Relaxed crystal structures

Li2CuGe (P4/nmm), relaxed in r2SCAN:
{"group": "P4/nmm", "origin": 2, "cell": {"a": 4.2, "c": 6.081}, "sites": [["Li", "2c", 0.25, 0.25, 0.2304], ["Cu", "2a", 0.75, 0.25, 0], ["Li", "2b", 0.75, 0.25, 0.5], ["Ge", "2c", 0.25, 0.25, 0.7698]]}

Li2CuGa (P4/nmm), relaxed in r2SCAN:
{"group": "P4/nmm", "origin": 2, "cell": {"a": 4.235, "c": 6.135}, "sites": [["Li", "2c", 0.25, 0.25, 0.2303], ["Cu", "2a", 0.75, 0.25, 0], ["Li", "2b", 0.75, 0.25, 0.5], ["Ga", "2c", 0.25, 0.25, 0.7799]]}

LuZrOsCu (P4/nmm), relaxed in r2SCAN:
{"group": "P4/nmm", "origin": 2, "cell": {"a": 4.643, "c": 6.737}, "sites": [["Zr", "2c", 0.25, 0.25, 0.2665], ["Cu", "2a", 0.75, 0.25, 0], ["Os", "2b", 0.75, 0.25, 0.5], ["Lu", "2c", 0.25, 0.25, 0.7561]]}

LiCu (P4/nmm), relaxed in r2SCAN:
{"group": "P4/nmm", "origin": 2, "cell": {"a": 4.081, "c": 6.268}, "sites": [["Li", "2c", 0.25, 0.25, 0.2337], ["Cu", "2a", 0.75, 0.25, 0], ["Li", "2b", 0.75, 0.25, 0.5], ["Cu", "2c", 0.25, 0.25, 0.7809]]}

Li2CuGa (P4/nmm), relaxed in r2SCAN:
{"group": "P4/nmm", "origin": 2, "cell": {"a": 4.289, "c": 6.008}, "sites": [["Li", "2c", 0.25, 0.25, 0.2554], ["Ga", "2a", 0.75, 0.25, 0], ["Li", "2b", 0.75, 0.25, 0.5], ["Cu", "2c", 0.25, 0.25, 0.7801]]}
